Relaxed structures: amorphous SiO2/HfO2 with an oxide layer of 75% Lu and 25% Ce

Each slab has the added oxide between SiO2 below and HfO2 above. Learned potentials melted, quenched and relaxed it. DFT then relaxed only its middle, for up to 12 steps.

A slab (Ce2Hf24Lu6O109Si24), relaxed in r2SCAN:
165
Lattice="10.5 0 0 0 10.5 0 0 0 29" pbc="T T F"
O 3.696 0.195 5.168
O 1.957 2.213 5.206
O 0.95 10.071 5.255
O 6.264 9.827 5.368
O 7.103 7.134 5.541
Si 2.177 0.62 5.628
O 6.562 4.452 5.636
O 9.173 5.46 5.632
O 8.821 9.131 5.551
O 1.336 4.87 5.722
O 0.394 7.495 5.883
Si 5.102 0.3 6.024
O 3.919 3.954 5.98
Si 7.304 8.705 5.996
Si 10.387 9.056 6.039
O 5.554 1.892 6.144
Si 2.313 3.588 6.072
Si 7.601 5.665 6.078
Si 0.138 5.901 6.233
Si 5.445 3.518 6.438
O 2.238 0.575 7.236
O 4.855 10.169 7.509
O 2.057 3.175 7.62
O 6.982 8.707 7.61
O 10.259 9.547 7.582
O 7.612 5.646 7.701
O 0.058 5.784 7.847
O 5.776 3.847 8.028
Si 1.889 1.726 8.304
O 4.657 7.613 8.414
Si 5.565 8.991 8.374
O 0.335 1.472 8.7
Si 6.919 4.729 8.832
O 2.423 6.067 8.926
Si 10.296 10.442 8.91
O 8.653 0.028 9.18
Si 0.807 5.847 9.305
O 2.829 1.583 9.562
O 8.05 3.82 9.579
Si 3.554 7.088 9.566
O 6.178 9.527 9.845
O 6.45 5.833 9.923
O 8.242 7.928 10.046
O 0.14 4.485 10.057
Si 7.836 9.499 10.073
O 3.102 8.497 10.162
O 0.437 9.827 10.192
O 0.534 6.953 10.42
Si 9.166 4.26 10.693
Si 7.465 6.736 10.836
Si 3.546 2.066 10.891
O 4.022 6.253 10.93
O 4.972 1.411 10.976
O 3.527 3.68 10.964
Lu 1.47 8.54 11.324
O 8.541 5.619 11.424
O 7.994 10.082 11.625
O 9.159 3.166 11.909
Si 3.894 4.96 11.866
O 6.734 7.337 12.118
Lu 5.906 0.166 12.245
O 2.684 1.514 12.17
O 0.293 0.564 12.547
O 5.258 4.635 12.722
O 6.816 2.057 12.801
O 2.697 5.129 13.012
Si 1.432 1.512 13.15
Si 8.257 2.724 13.18
Hf 9.093 10.313 13.319
O 2.34 8.73 13.367
O 1.112 3.02 13.67
Lu 6.983 5.941 13.662
O 4.83 1.046 14.001
O 8.991 1.595 14.086
O 7.663 3.903 14.112
O 7.164 9.879 14.061
Hf 5.572 3.204 14.211
Si 2.206 4.134 14.208
O 10.421 9.088 14.328
O 1.857 0.615 14.543
O 9.022 6.363 14.488
Si 1.533 9.462 14.501
O 3.469 3.232 14.72
O 6.335 7.494 14.974
O 5.654 4.924 15.325
Si 6.867 8.982 15.365
O 1.541 4.968 15.469
Ce 10.309 6.963 15.697
Ce 3.992 0.928 15.796
O 1.871 9.011 16.041
O 8.341 8.79 16.073
O 5.526 2.4 16.18
O 5.537 9.535 16.204
Lu 5.387 6.504 16.591
Lu 1.86 4.147 17.515
O 10.065 5.589 17.512
O 3.412 2.514 17.718
O 3.914 5.141 17.662
Hf 5.367 3.623 17.849
O 6.918 5.147 17.795
O 10.489 2.927 17.91
O 3.735 7.768 17.912
O 0.14 8.101 17.88
O 3.638 10.378 17.904
O 7.266 2.665 18.02
O 6.745 7.728 17.977
Hf 2.022 9.015 18.088
O 6.967 10.401 18.107
Lu 8.638 9.125 18.151
Hf 8.758 4.037 18.254
Hf 5.335 9.288 18.408
O 1.5 0.227 19.033
O 1.732 5.495 19.205
O 9.066 0.351 19.341
Hf 3.49 1.381 19.433
Hf 0.002 6.635 19.395
Hf 7.14 1.308 19.481
Hf 0.104 1.639 19.486
Hf 3.598 6.402 19.475
Hf 6.966 6.451 19.54
O 5.222 2.689 19.691
O 8.805 5.4 19.716
O 5.23 0.226 19.841
O 5.293 5.379 19.776
O 8.784 7.901 19.904
O 1.857 7.959 19.871
O 1.882 2.654 19.979
O 8.832 2.801 19.971
O 5.273 7.939 19.997
O 0.054 1.557 21.588
O 3.551 1.557 21.587
O 7.056 1.557 21.587
O 0.056 6.806 21.586
O 3.559 6.808 21.587
O 7.06 6.807 21.584
O 0.059 4.085 21.785
O 3.56 4.084 21.787
O 7.061 4.086 21.784
O 0.059 9.335 21.781
O 3.559 9.336 21.781
O 7.057 9.335 21.779
Hf 1.808 2.973 22.073
Hf 5.311 2.975 22.072
Hf 8.809 2.972 22.073
Hf 1.809 8.224 22.069
Hf 5.308 8.223 22.067
Hf 8.808 8.223 22.066
Hf 0.057 0.309 23.172
Hf 3.557 0.31 23.172
Hf 7.057 0.307 23.171
Hf 0.059 5.559 23.173
Hf 3.56 5.559 23.174
Hf 7.061 5.562 23.171
O 1.806 1.604 23.546
O 5.305 1.605 23.543
O 8.807 1.606 23.548
O 1.81 6.854 23.542
O 5.311 6.855 23.541
O 8.808 6.858 23.544
O 1.808 4.413 23.601
O 5.312 4.415 23.598
O 8.81 4.416 23.598
O 1.808 9.664 23.594
O 5.308 9.663 23.595
O 8.806 9.664 23.591

A slab (Ce2Hf24Lu6O109Si24), relaxed in r2SCAN:
165
Lattice="10.5 0 0 0 10.5 0 0 0 29" pbc="T T F"
O 6.327 1.685 5.143
O 8.274 3.358 5.062
O 5.627 4.313 5.377
O 10.084 5.055 5.471
O 4.597 10.316 5.503
O 1.891 0.118 5.602
Si 6.782 3.162 5.633
O 0.167 2.249 5.776
Si 9.652 3.538 5.918
O 1.067 7.062 5.924
O 9.02 7.674 5.943
O 9.786 10.264 5.903
O 7.184 9.766 6.005
Si 5.993 0.391 6.071
O 3.271 8.268 6.143
O 3.303 5.57 6.218
Si 3.222 9.884 6.223
Si 0.534 0.724 6.305
Si 10.114 6.482 6.281
Si 8.67 9.215 6.434
Si 4.653 4.762 6.643
Si 2.508 6.942 6.635
O 6.888 3.154 7.262
O 4.352 3.371 7.479
O 9.363 3.619 7.501
O 5.704 0.952 7.595
O 5.41 5.811 7.609
O 3.261 10.345 7.775
O 0.81 0.624 7.935
O 9.987 6.098 7.873
Si 5.638 2.513 8.068
O 8.748 9.251 8.055
O 2.224 7.022 8.228
Si 9.175 4.836 8.54
O 6.569 7.898 8.553
Si 2.168 0.381 8.825
O 7.698 5.417 8.804
Si 6.348 6.304 8.808
Si 7.695 8.872 9.186
O 2.709 1.712 9.559
O 5.754 2.74 9.655
Si 1.814 6.555 9.701
O 1.674 4.927 9.761
O 7.05 10.216 9.784
O 9.661 4.407 10.019
O 1.847 9.828 10.03
O 0.432 7.212 10.182
O 5.872 6.272 10.386
O 8.368 8.086 10.411
Si 0.594 4.335 10.822
O 2.924 6.895 10.812
Si 2.505 2.139 11.116
O 5.165 0.707 11.238
Si 5.321 2.329 11.168
O 1.093 2.888 11.251
Si 6.446 10.205 11.282
O 3.849 2.945 11.536
Ce 9.46 6.813 11.612
Si 2.017 9.86 11.647
O 5.994 8.709 11.673
Si 5.997 7.082 11.811
O 2.281 0.879 12.101
O 0.293 5.192 12.142
O 3.294 9.027 12.18
O 7.557 0.337 12.289
O 6.444 2.748 12.252
Si 3.206 7.406 12.311
O 0.717 9.206 12.403
O 7.33 6.686 12.667
O 4.638 6.759 12.663
Si 7.239 1.652 13.245
O 2.027 7.201 13.437
O 9.876 7.487 13.823
Si 0.807 8.279 13.778
O 8.501 2.372 13.913
O 6.202 1.093 14.342
Lu 7.906 7.163 14.811
O 5.776 7.016 15.049
O 0.984 9.134 15.101
O 7.812 5.263 15.53
O 3.614 5.452 15.621
Lu 8.728 3.384 15.703
O 4.035 0.023 15.752
Lu 5.149 1.727 15.984
Lu 5.282 8.828 16.039
Ce 5.493 5.243 16.146
O 0.232 3.221 16.544
Lu 2.006 4.454 16.501
Lu 2.212 9.979 16.503
O 6.906 2.857 16.607
O 3.577 3.006 16.625
O 7.365 8.324 16.568
O 3.419 8.171 16.695
O 5.373 6.554 18.142
O 1.913 1.212 18.168
O 5.336 1.323 18.212
O 1.757 6.437 18.241
O 8.88 1.394 18.298
O 9.015 6.609 18.337
O 5.391 9.079 18.327
O 8.827 3.879 18.367
O 1.925 3.8 18.516
O 5.354 3.896 18.475
Hf 7.316 7.896 18.54
O 1.77 9.05 18.451
O 9.053 9.107 18.517
Hf 0.068 2.576 18.56
Hf 7.137 2.594 18.649
Hf 3.622 7.761 18.623
Hf 3.637 2.553 18.713
Hf 0.132 7.746 18.875
Hf 8.889 0.028 19.905
Hf 8.867 5.212 19.895
Hf 5.414 5.261 19.927
Hf 5.39 10.428 19.867
Hf 1.87 10.479 19.929
Hf 1.875 5.202 19.973
O 7.136 6.366 20.009
O 0.169 1.109 20.076
O 3.638 1.069 20.124
O 7.088 1.097 20.075
O 3.624 6.305 20.078
O 0.104 3.815 20.292
O 0.149 6.355 20.304
O 3.64 9.045 20.299
O 7.133 9.091 20.295
O 3.623 3.8 20.391
O 7.147 3.844 20.358
O 0.187 9.076 20.436
O 1.888 4.968 22.034
O 5.389 4.973 22.036
O 8.881 4.973 22.037
O 1.888 10.217 22.03
O 5.389 10.221 22.031
O 8.88 10.222 22.031
O 1.891 2.442 22.225
O 5.393 2.444 22.231
O 8.891 2.446 22.229
O 1.89 7.691 22.227
O 5.391 7.694 22.231
O 8.889 7.694 22.229
Hf 0.141 3.557 22.517
Hf 3.641 3.558 22.517
Hf 7.141 3.562 22.52
Hf 0.141 8.806 22.513
Hf 3.642 8.806 22.514
Hf 7.14 8.811 22.517
Hf 1.891 0.97 23.613
Hf 5.392 0.971 23.616
Hf 8.89 0.972 23.615
Hf 1.891 6.221 23.617
Hf 5.392 6.222 23.621
Hf 8.889 6.223 23.62
O 0.142 2.117 24.042
O 3.64 2.117 24.043
O 7.142 2.119 24.043
O 0.139 4.927 23.988
O 3.641 4.926 23.99
O 7.138 4.929 23.998
O 0.141 7.369 24.043
O 3.64 7.369 24.044
O 7.142 7.37 24.045
O 0.138 10.176 23.982
O 3.64 10.176 23.985
O 7.139 10.178 23.993

A slab (Ce2Hf24Lu6O109Si24), relaxed in r2SCAN:
165
Lattice="10.5 0 0 0 10.5 0 0 0 30" pbc="T T F"
O 10.432 10.447 5.446
O 2.629 0.649 5.546
O 0.204 5.222 5.544
O 7.85 9.579 5.569
O 0.784 2.546 5.724
O 2.8 4.302 5.663
O 8.093 5.905 5.734
O 5.471 4.987 5.775
O 6.049 7.687 5.928
O 9.876 7.841 5.897
O 5.212 10.276 5.942
Si 1.084 0.961 6.027
Si 1.238 4.073 6.125
Si 9.383 9.387 6.139
Si 6.55 6.152 6.242
Si 9.622 6.257 6.244
O 4.524 2.376 6.259
Si 6.425 9.243 6.326
Si 4.026 0.804 6.415
Si 4.257 4.004 6.358
O 1.032 0.646 7.615
O 1.184 4.244 7.737
O 9.28 9.691 7.744
O 6.723 6.075 7.836
O 3.598 0.367 7.948
O 4.113 4.438 7.916
O 9.85 6.064 7.863
O 6.734 9.429 7.929
Si 2.177 0.593 8.737
Si 8.024 10.09 8.692
O 7.815 1.216 8.783
Si 0.467 5.274 8.757
O 5.628 2.714 9.062
O 7.845 3.979 9.223
O 2.261 2.105 9.315
Si 4.668 4.005 9.328
Si 7.079 5.449 9.27
O 1.231 6.522 9.518
Si 7.17 2.505 9.588
O 1.699 10.131 9.904
O 0.554 4.133 10.014
O 5.617 5.163 9.962
O 7.796 6.587 10.083
O 8.234 9.25 10.09
Si 1.946 3.319 10.313
O 3.355 4.188 10.263
Si 8.394 7.837 10.932
Si 0.979 6.975 11.113
O 9.912 7.341 11.142
O 7.141 2.307 11.192
Si 1.443 9.968 11.506
O 1.62 8.377 11.676
O 2.134 2.731 11.806
O 4.654 1.952 11.92
O 1.574 5.824 12.045
O 0.057 0.115 12.074
Ce 4.295 5.822 12.228
O 2.697 0.169 12.287
Si 6.194 1.596 12.329
O 6.521 0.049 12.381
O 7.733 7.787 12.394
Si 3.176 1.702 12.539
O 6.162 5.178 12.684
O 4.071 7.667 12.819
O 10.433 2.697 12.876
Si 10.281 1.199 13.348
Lu 1.104 4.318 13.612
O 3.413 4.574 13.807
Lu 7.773 5.836 13.826
O 6.366 2.244 13.879
O 8.706 1.111 13.98
O 3.148 2.078 14.083
Ce 7.28 9.367 14.052
O 8.418 3.836 14.261
O 0.771 0.657 14.504
O 10.097 5.692 14.525
Si 7.855 2.395 14.634
Lu 3.144 8.494 14.567
O 4.947 9.715 14.742
O 9.154 8.596 14.819
O 6.639 7.362 14.87
Hf 4.516 3.532 15.145
O 1.619 7.253 15.44
O 0.884 3.202 15.495
O 5.928 5.027 15.52
O 4.103 6.928 15.656
Hf 2.008 1.52 15.805
Hf 10.202 7.301 15.836
Si 5.642 6.602 15.89
Si 5.168 0.029 16.136
O 4.409 1.49 16.095
O 2.584 10.013 16.123
O 6.888 10.492 16.057
Lu 9.645 4.147 16.223
O 7.9 2.521 16.258
O 3.408 4.037 16.554
O 8.633 6.123 16.666
Lu 2.646 6.03 17.098
O 5.941 7.154 17.417
O 0.632 5.323 17.472
O 5.131 9.532 17.471
O 1.204 1.119 17.638
O 0.302 8.398 17.602
Hf 1.992 9.696 18.017
O 5.983 1.336 18.057
O 2.967 7.979 18.124
Hf 7.145 10.022 18.096
O 6.598 4.533 18.207
Hf 7.434 2.673 18.382
O 9.357 3.441 18.442
Hf 7.547 6.326 18.368
O 8.225 8.385 18.607
O 8.478 0.863 18.709
O 3.991 5.987 18.904
Hf 4.652 8.016 19.129
Lu 10.435 1.399 19.298
O 3.429 10.281 19.335
O 3.805 2.986 19.422
Hf 0.142 4.787 19.361
Hf 10.108 8.008 19.43
Hf 4.728 1.293 19.632
Hf 5.05 4.484 19.616
O 9.104 6.148 19.579
O 0.655 9.826 19.818
O 1.036 3.074 19.944
O 1.041 6.59 19.872
O 6.147 9.924 19.89
O 6.294 6.573 20.038
O 6.393 2.772 20.106
O 4.761 8.29 21.305
O 10.262 4.742 21.544
O 10.199 1.161 21.583
O 4.919 4.891 21.566
O 10.142 8.172 21.57
O 5.014 1.261 21.707
O 2.279 4.764 21.71
O 2.202 8.226 21.65
O 2.219 1.108 21.796
Hf 1.379 2.972 21.937
Hf 6.205 9.921 21.943
O 7.474 4.465 22
Hf 1.172 6.427 21.956
Hf 1.09 9.923 22.02
Hf 6.415 6.291 22.127
O 7.45 8.317 22.171
O 7.525 0.833 22.595
Hf 6.326 2.77 23.085
Hf 3.689 8.199 23.065
Hf 9.053 4.651 23.183
Hf 3.808 4.9 23.219
Hf 9.111 7.992 23.221
Hf 3.741 1.013 23.317
Hf 9.286 1.313 23.316
O 2.965 2.977 23.388
O 0.049 2.976 23.463
O 10.359 6.403 23.525
O 5.037 6.729 23.501
O 4.984 9.736 23.513
O 7.919 6.343 23.644
O 2.546 6.517 23.554
O 2.434 9.86 23.626
O 9.957 9.887 23.669
O 8.136 2.923 24.025
O 5.497 4.256 24.005
O 5.266 1.703 24.325

A slab (Ce2Hf24Lu6O109Si24), relaxed in r2SCAN:
165
Lattice="10.5 0 0 0 10.5 0 0 0 29" pbc="T T F"
O 8.019 7.15 5.115
O 6.321 9.27 5.22
O 5.318 6.712 5.367
O 4.869 4.063 5.508
O 8.17 0.663 5.57
O 5.598 1.404 5.742
Si 6.573 7.713 5.693
O 0.346 6.641 5.762
O 3.066 2.214 5.92
Si 6.651 0.181 6.007
O 2.818 5.676 6.013
Si 4.449 5.534 6.107
O 0.367 1.914 6.158
Si 4.62 2.615 6.24
Si 9.285 6.987 6.154
O 8.524 3.012 6.339
Si 9.27 1.555 6.435
O 1.88 10.378 6.485
Si 1.857 1.486 6.717
Si 1.638 6.504 6.764
O 9.398 8.479 6.806
O 8.886 5.684 7.036
O 2.342 7.92 7.084
O 6.735 7.722 7.313
Si 8.494 4.187 7.452
O 6.513 10.289 7.605
O 4.791 5.529 7.703
Si 1.972 9.331 7.719
O 9.37 0.597 7.759
O 4.869 2.918 7.841
Si 9.541 9.507 8.062
O 7.057 4.287 8.152
O 1.124 5.967 8.23
O 2.27 1.735 8.305
Si 6.81 8.898 8.423
O 9.59 3.572 8.48
Si 5.484 4.293 8.497
O 0.569 9.319 8.555
O 3.149 9.835 8.711
Si 0.24 4.768 9.063
O 8.309 9.043 9.061
O 5.537 8.669 9.431
O 1.383 3.8 9.672
Si 2.019 2.339 9.77
Si 4.145 9.379 9.938
O 5.237 4.409 10.063
O 10.077 5.649 10.184
O 3.462 2.476 10.425
O 1.181 1.4 10.822
O 4.715 0.086 10.872
O 3.163 8.429 10.871
Si 4.485 3.475 11.129
O 5.523 2.489 11.863
O 7.944 5.236 11.882
Si 5.484 0.873 12.076
O 3.686 4.429 12.12
Lu 9.97 5.892 12.165
Si 2.357 8.061 12.228
O 6.986 0.472 12.447
Si 0.698 1.334 12.36
O 0.756 7.748 12.391
O 10.284 0.065 12.691
O 3.151 6.845 12.938
O 10.371 2.578 12.959
O 1.229 4.959 13.037
Si 2.817 5.285 13.149
O 2.417 9.382 13.211
O 4.554 0.612 13.397
Si 7.457 5.006 13.361
O 2.037 1.369 13.464
Si 3.121 0.18 13.905
Ce 8.407 1.359 13.855
O 6.034 5.627 13.877
O 7.724 3.518 14.003
O 8.587 5.961 14.247
Lu 0.154 9.094 14.18
O 8.528 9.219 14.372
Lu 1.295 3.28 14.589
O 3.115 4.669 14.631
Lu 6.922 7.688 14.686
O 4.979 8.417 14.908
O 3.155 10.266 15.465
O 10.248 0.481 15.581
O 7.557 0.972 15.732
O 10.045 3.342 15.749
Ce 4.911 5.061 15.953
Si 3.917 8.877 16.002
Lu 8.301 4.546 16.064
O 10.159 8.158 16.205
O 6.704 6.252 16.311
O 2.861 7.669 16.322
O 6.427 3.611 16.381
Hf 8.731 9.797 16.402
O 1.946 2.556 16.461
O 7.121 8.672 16.642
Hf 10.495 2.046 17.264
O 4.413 9.095 17.565
O 4.129 3.963 17.66
Lu 6.833 2.046 17.784
O 8.586 5.926 17.896
Hf 10.328 7.151 17.896
O 8.711 0.642 17.973
O 1.465 0.688 18.004
O 1.507 5.951 17.962
O 4.796 1.238 18.054
O 8.782 3.279 18.065
Hf 6.888 7.315 18.134
Hf 2.994 2.238 18.225
O 4.93 6.415 18.175
Hf 3.08 7.478 18.38
O 8.872 8.419 18.628
O 0.908 3.108 18.781
O 1.134 8.36 18.76
O 6.52 3.628 19.349
O 6.479 8.89 19.385
Hf 4.883 10.175 19.399
Hf 8.315 4.66 19.532
Hf 4.848 4.753 19.492
Hf 1.522 4.763 19.618
Hf 1.525 10.107 19.631
Hf 8.303 10.068 19.655
O 3.325 8.889 19.802
O 3.228 3.546 19.858
O 6.715 0.832 19.981
O 3.14 0.89 20.023
O 10.169 5.731 19.99
O 3.152 6.101 20.034
O 6.839 6.077 19.964
O 10.169 0.395 20.127
O 1.437 4.838 21.705
O 4.933 4.84 21.708
O 8.442 4.842 21.707
O 1.432 10.089 21.7
O 4.942 10.091 21.701
O 8.437 10.092 21.7
O 1.441 2.118 21.888
O 4.936 2.118 21.894
O 8.438 2.117 21.894
O 1.438 7.364 21.898
O 4.937 7.366 21.896
O 8.436 7.367 21.896
Hf 3.187 1 22.179
Hf 6.687 1.001 22.182
Hf 10.189 0.998 22.181
Hf 3.187 6.247 22.191
Hf 10.187 6.248 22.19
Hf 6.686 6.25 22.188
Hf 1.44 3.582 23.286
Hf 4.936 3.583 23.289
Hf 8.44 3.583 23.287
Hf 1.437 8.833 23.285
Hf 4.938 8.835 23.285
Hf 8.437 8.838 23.285
O 3.185 10.124 23.647
O 3.187 2.43 23.714
O 6.687 2.436 23.71
O 10.191 2.433 23.707
O 3.183 4.874 23.664
O 6.688 4.877 23.659
O 10.192 4.876 23.665
O 3.189 7.684 23.716
O 6.686 7.687 23.714
O 10.185 7.686 23.713
O 6.689 10.13 23.657
O 10.186 10.128 23.655

A slab (Ce2Hf24Lu6O109Si24), relaxed in r2SCAN:
165
Lattice="10.5 0 0 0 10.5 0 0 0 29" pbc="T T F"
O 5.676 0.878 5.076
O 5.989 3.707 5.208
O 4.788 8.552 5.292
O 7.83 5.786 5.484
O 5.156 6.067 5.839
O -0.001 6.681 5.931
Si 5.198 10.013 5.895
Si 5.959 2.256 5.958
Si 6.423 5.077 5.984
O 2.629 6.923 5.97
Si 4.192 7.309 6.198
O 1.403 4.589 6.348
Si 8.938 6.659 6.338
O 8.448 8.192 6.331
O 2.158 2.069 6.353
O 8.978 0.225 6.566
O 7.445 2.252 6.581
O 3.774 10.405 6.564
Si 1.363 6.176 6.671
O 10.113 2.678 6.874
O 6.44 9.789 6.916
Si 1.163 3.161 7.034
Si 3.377 1.341 7.148
O 4.737 2.256 7.058
Si 8.029 9.513 7.124
Si 8.837 1.728 7.179
O 6.666 4.734 7.578
O 8.926 6.031 7.849
O 4.245 7.67 7.796
O 1.363 6.406 8.299
O 6.693 7.176 8.419
Si 7.486 5.762 8.532
O 2.813 1.052 8.645
O 1.645 3.34 8.59
O 8.263 9.516 8.734
O 8.643 1.626 8.786
Si 5.213 7.354 9.036
O 10.388 8.265 9.406
Si 7.986 0.488 9.691
Si 2.318 2.238 9.676
Si 1.083 7.138 9.719
O 4.493 6.158 9.828
O 6.446 0.471 9.982
O 7.554 5.195 9.991
O 5.447 8.573 10.047
Si 9.083 8.777 10.123
O 3.626 2.873 10.448
O 2.199 8.028 10.425
O 0.461 5.991 10.709
O 1.436 1.493 10.796
O 9.014 10.323 10.787
Si 5.531 9.914 10.971
O 8.268 7.872 11.089
O 4.051 10.439 11.172
Lu 2.055 9.983 11.34
Si 4.179 5.867 11.39
O 5.205 4.576 11.57
Si 4.609 3.062 11.727
O 2.698 5.426 11.795
O 5.879 2.077 11.947
Ce 7.278 5.973 11.949
Si 1.083 5.423 12.1
O 6.421 9.694 12.288
O 8.815 4.912 12.351
O 4.827 6.925 12.405
O 0.708 3.956 12.663
O 0.141 9.059 12.658
O 8.175 1.416 13.223
O 3.894 3.133 13.173
Lu 8.301 9.526 13.171
O 0.764 6.473 13.31
O 2.438 0.344 13.352
Si 6.678 2.018 13.379
Lu 1.965 2.424 13.583
Si 0.715 8.021 13.748
Lu 9.185 3.42 13.759
O 7.992 7.346 13.778
O 6.887 3.562 13.887
O 2.344 8.376 14.052
Lu 4.339 7.126 14.498
O 5.758 1.505 14.649
Si 2.8 9.907 14.602
O 0.206 2.396 14.936
O 6.139 5.926 14.915
Si 7.686 6.386 15.035
O 4.346 9.556 14.982
O 3.427 5.254 15.084
Lu 4.944 3.692 15.158
O 8.804 5.134 15.151
O 10.496 8.228 15.188
O 7.565 9.805 15.161
O 2.816 2.338 15.572
O 1.853 10.337 15.853
Hf 5.981 10.417 15.912
O 8.069 6.998 16.5
Hf 1.157 1.984 16.615
O 3.841 7.345 16.57
Hf 9.76 5.585 16.925
Hf 0.683 8.915 16.94
Hf 2.947 5.554 17.015
O 1.067 6.438 17.017
O 5.043 4.412 17.311
O 10.351 0.232 17.358
O 9.991 3.623 17.399
O 6.015 8.895 17.443
O 6.087 1.148 17.581
O 2.158 3.752 17.667
O 9.565 8.501 18.144
O 2.442 8.97 18.073
Hf 7.605 7.929 18.266
Hf 4.358 7.981 18.388
O 8.792 5.624 18.619
O 1.536 1.424 18.708
O 3.698 6.152 18.864
Hf 5.53 4.986 19.15
O 6.139 6.902 19.095
O 8.612 1.696 19.216
Hf 9.479 10.376 19.242
Hf 9.188 3.661 19.257
Hf 2.409 3.05 19.472
O 3.889 1.39 19.564
Ce 6.087 1.358 19.574
Hf 2.486 10.329 19.563
O 7.677 9.494 19.706
O 7.144 3.772 19.814
O 0.558 3.708 20.031
O 4.19 3.834 20.047
O 4.158 9.229 19.993
O 0.636 9.612 20.052
O 2.325 0.078 21.644
O 5.825 0.082 21.645
O 9.318 0.083 21.645
O 2.327 5.328 21.643
O 5.824 5.331 21.643
O 9.318 5.332 21.644
O 2.33 2.803 21.835
O 5.83 2.805 21.841
O 9.33 2.807 21.841
O 2.331 8.053 21.837
O 5.831 8.056 21.841
O 9.329 8.057 21.841
Hf 0.58 3.919 22.128
Hf 4.08 3.92 22.128
Hf 7.578 3.922 22.131
Hf 0.581 9.169 22.128
Hf 4.081 9.17 22.129
Hf 7.579 9.172 22.132
Hf 2.33 1.333 23.228
Hf 5.83 1.335 23.231
Hf 9.329 1.336 23.23
Hf 2.33 6.582 23.226
Hf 5.83 6.583 23.23
Hf 9.329 6.586 23.229
O 0.577 0.04 23.598
O 4.08 0.04 23.6
O 7.575 0.043 23.605
O 0.577 5.29 23.596
O 4.08 5.289 23.599
O 7.575 5.292 23.603
O 0.582 2.481 23.654
O 4.078 2.481 23.655
O 7.581 2.485 23.656
O 0.582 7.731 23.654
O 4.079 7.731 23.655
O 7.581 7.734 23.657
